Relaxed crystal structures

BiF5 (I4/m), relaxed in rev-vdW-DF2:
{"group": "I4/m", "cell": {"a": 6.545, "c": 4.33}, "sites": [["Bi", "2a", 0, 0, 0], ["F", "2b", 0, 0, 0.5], ["F", "8h", 0.095, 0.2894, 0]]}

NaBiF4 (P3), relaxed in rev-vdW-DF2:
{"group": "P3", "cell": {"a": 6.123, "c": 7.407}, "sites": [["Bi", "1a", 0, 0, 0], ["Bi", "1a", 0, 0, 0.5179], ["Bi", "1b", "1/3", "2/3", 0.2691], ["Na", "1b", "1/3", "2/3", 0.7714], ["Na", "1c", "2/3", "1/3", 0.1527], ["Na", "1c", "2/3", "1/3", 0.6555], ["F", "3d", 0.0476, 0.6376, 0.0279], ["F", "3d", 0.0451, 0.6355, 0.5045], ["F", "3d", 0.2786, 0.0291, 0.2646], ["F", "3d", 0.2724, 0.0324, 0.7628]]}

BiF3 (P63cm), relaxed in rev-vdW-DF2:
{"group": "P6_3cm", "cell": {"a": 7.083, "c": 7.295}, "sites": [["Bi", "6c", 0.3226, 0, 0.75], ["F", "2a", 0, 0, 0.3432], ["F", "4b", "1/3", "2/3", 0.2147], ["F", "6c", 0.2691, 0, 0.1046], ["F", "6c", 0.3829, 0, 0.4451]]}

BiF3 (Cmcm), relaxed in rev-vdW-DF2:
{"group": "Cmcm", "cell": {"a": 3.821, "b": 7.917, "c": 7.264}, "sites": [["Bi", "4c", 0, 0.2493, 0.25], ["F", "4c", 0, 0.9629, 0.25], ["F", "8f", 0, 0.3392, 0.5713]]}

Bi2TeF4 (R3m), relaxed in rev-vdW-DF2:
{"group": "R3m", "cell": {"a": 4.172, "c": 25.976}, "sites": [["Te", "3a", 0, 0, 0.0125], ["Bi", "3a", 0, 0, 0.2329], ["Bi", "3a", 0, 0, 0.7515], ["F", "3a", 0, 0, 0.1527], ["F", "3a", 0, 0, 0.8772], ["F", "3a", 0, 0, 0.4402], ["F", "3a", 0, 0, 0.5759]]}

CsBiF4 (Cmc21), relaxed in rev-vdW-DF2:
{"group": "Cmc2_1", "cell": {"a": 4.605, "b": 17.42, "c": 6.933}, "sites": [["Cs", "4a", 0.5, 0.3333, 0.463], ["Bi", "4a", 0, 0.4165, 0.0054], ["F", "4a", 0, 0.3432, 0.752], ["F", "4a", 0, 0.3118, 0.1736], ["F", "4a", 0, 0.466, 0.3232], ["F", "4a", 0.5, 0.4119, 1.0153]]}

RbBiF4 (P21), relaxed in rev-vdW-DF2:
{"group": "P2_1", "cell": {"a": 8.828, "b": 6.397, "c": 4.507, "beta": 95.76}, "sites": [["Rb", "2a", 0.3712, 0, 0.2301], ["Bi", "2a", 0.1648, 0.4681, 0.6813], ["F", "2a", 0.038, 0.1541, 0.6106], ["F", "2a", 0.2169, 0.4275, 0.2197], ["F", "2a", 0.3313, 0.7235, 0.7093], ["F", "2a", 0.36, 0.2657, 0.7326]]}

TlBiF4 (P21/m), relaxed in rev-vdW-DF2:
{"group": "P2_1/m", "cell": {"a": 4.15, "b": 6.151, "c": 8.693, "beta": 90.52}, "sites": [["Tl", "2e", 0.2448, 0.25, 0.1157], ["Bi", "2e", 0.2527, 0.25, 0.6191], ["F", "4f", 0.2482, 0.5374, 0.4007], ["F", "4f", 0.2563, 0.0295, 0.8167]]}

RbBiF4 (P21/m), relaxed in rev-vdW-DF2:
{"group": "P2_1/m", "cell": {"a": 8.438, "b": 6.498, "c": 9.57, "beta": 115.49}, "sites": [["Rb", "2e", 0.1696, 0.25, 0.0791], ["Rb", "2e", 0.696, 0.25, 0.1351], ["Bi", "2e", 0.421, 0.25, 0.6691], ["Bi", "2e", 0.9542, 0.25, 0.631], ["F", "2e", 0.285, 0.25, 0.819], ["F", "2e", 0.6815, 0.25, 0.6092], ["F", "4f", 0.0058, 0.5137, 0.196], ["F", "4f", 0.1871, 0.0074, 0.5703], ["F", "4f", 0.4355, 0.5222, 0.1621]]}

CsBiF4 (P21), relaxed in rev-vdW-DF2:
{"group": "P2_1", "cell": {"a": 8.928, "b": 6.896, "c": 4.609, "beta": 102.03}, "sites": [["Cs", "2a", 0.3377, 0, 0.1895], ["Bi", "2a", 0.1654, 0.4588, 0.6264], ["F", "2a", 0.0636, 0.1429, 0.5597], ["F", "2a", 0.1845, 0.4431, 0.1525], ["F", "2a", 0.3148, 0.7105, 0.6755], ["F", "2a", 0.3726, 0.2878, 0.7056]]}

CsBiF4 (P21), relaxed in HSE06+D3:
{"group": "P2_1", "cell": {"a": 8.587, "b": 6.657, "c": 4.354, "beta": 104.41}, "sites": [["Cs", "2a", 0.3854, 0, 0.4631], ["Bi", "2a", 0.1392, 0.4775, 0.8007], ["F", "2a", 0.0664, 0.1716, 0.5061], ["F", "2a", 0.2253, 0.5175, 0.3918], ["F", "2a", 0.2478, 0.7608, 0.8973], ["F", "2a", 0.3695, 0.3351, 0.9442]]}

CsBiF4 (P21), relaxed in rev-vdW-DF2:
{"group": "P2_1", "cell": {"a": 8.759, "b": 6.752, "c": 4.409, "beta": 105.95}, "sites": [["Cs", "2a", 0.387, 0, 0.4545], ["Bi", "2a", 0.1452, 0.4742, 0.7887], ["F", "2a", 0.0691, 0.1654, 0.5054], ["F", "2a", 0.225, 0.5119, 0.3702], ["F", "2a", 0.2574, 0.7565, 0.8832], ["F", "2a", 0.3757, 0.3297, 0.9386]]}

CsBiF4 (P21/c), relaxed in rev-vdW-DF2:
{"group": "P2_1/c", "cell": {"a": 8.549, "b": 7.837, "c": 6.494, "beta": 92.25}, "sites": [["Cs", "4e", 0.3739, 0.8983, 0.7613], ["Bi", "4e", 0.1114, 0.1108, 0.2441], ["F", "4e", 0.3202, 0.9598, 0.3253], ["F", "4e", 0.2756, 0.3057, 0.4907], ["F", "4e", 0.0822, 0.0818, 0.636], ["F", "4e", 0.9068, 0.3656, 0.4658]]}

CsBiF4 (Pnma), relaxed in rev-vdW-DF2:
{"group": "Pnma", "cell": {"a": 6.674, "b": 3.8, "c": 16.515}, "sites": [["Cs", "4c", 0.7284, 0.75, 0.1936], ["Bi", "4c", 0.245, 0.25, 0.0549], ["F", "4c", 0.3859, 0.25, 0.177], ["F", "4c", 0.1186, 0.75, 0.1235], ["F", "4c", 0.126, 0.75, 0.9554], ["F", "4c", 0.4791, 0.75, 0.0523]]}

Pb2BiF4 (R3m), relaxed in r2SCAN+rVV10:
{"group": "R3m", "cell": {"a": 4.182, "c": 56.143}, "sites": [["Pb", "3a", 0, 0, 0], ["Pb", "3a", 0, 0, 0.7263], ["Pb", "3a", 0, 0, 0.4539], ["Pb", "3a", 0, 0, 0.1803], ["Bi", "3a", 0, 0, 0.2443], ["Bi", "3a", 0, 0, 0.6088], ["F", "3a", 0, 0, 0.6825], ["F", "3a", 0, 0, 0.4071], ["F", "3a", 0, 0, 0.1363], ["F", "3a", 0, 0, 0.8599], ["F", "3a", 0, 0, 0.3219], ["F", "3a", 0, 0, 0.0431], ["F", "3a", 0, 0, 0.7725], ["F", "3a", 0, 0, 0.4977]]}

Ba2BiF4 (R3m), relaxed in r2SCAN+rVV10:
{"group": "R3m", "cell": {"a": 4.312, "c": 59.381}, "sites": [["Ba", "3a", 0, 0, 0], ["Ba", "3a", 0, 0, 0.7269], ["Ba", "3a", 0, 0, 0.4542], ["Ba", "3a", 0, 0, 0.1813], ["Bi", "3a", 0, 0, 0.2466], ["Bi", "3a", 0, 0, 0.6085], ["F", "3a", 0, 0, 0.6822], ["F", "3a", 0, 0, 0.4089], ["F", "3a", 0, 0, 0.1366], ["F", "3a", 0, 0, 0.8626], ["F", "3a", 0, 0, 0.3191], ["F", "3a", 0, 0, 0.0445], ["F", "3a", 0, 0, 0.7721], ["F", "3a", 0, 0, 0.4989]]}

CsBiF4 (P21), relaxed in rev-vdW-DF2:
{"group": "P2_1", "cell": {"a": 8.48, "b": 7.005, "c": 8.565, "beta": 109.27}, "sites": [["Cs", "2a", 0.1306, 0, 0.3473], ["Cs", "2a", 0.3577, 0.5018, 0.6106], ["Bi", "2a", 0.1601, 0.0251, 0.8616], ["Bi", "2a", 0.356, 0.5604, 0.0994], ["F", "2a", 0.0105, 0.5867, 0.3806], ["F", "2a", 0.0943, 0.6503, 0.06], ["F", "2a", 0.1674, 0.7394, 0.7632], ["F", "2a", 0.2057, 0.3467, 0.8807], ["F", "2a", 0.3372, 0.3123, 0.2413], ["F", "2a", 0.3396, 0.0704, 0.7311], ["F", "2a", 0.3792, 0.7115, 0.3274], ["F", "2a", 0.4223, 0.9065, 0.0381]]}
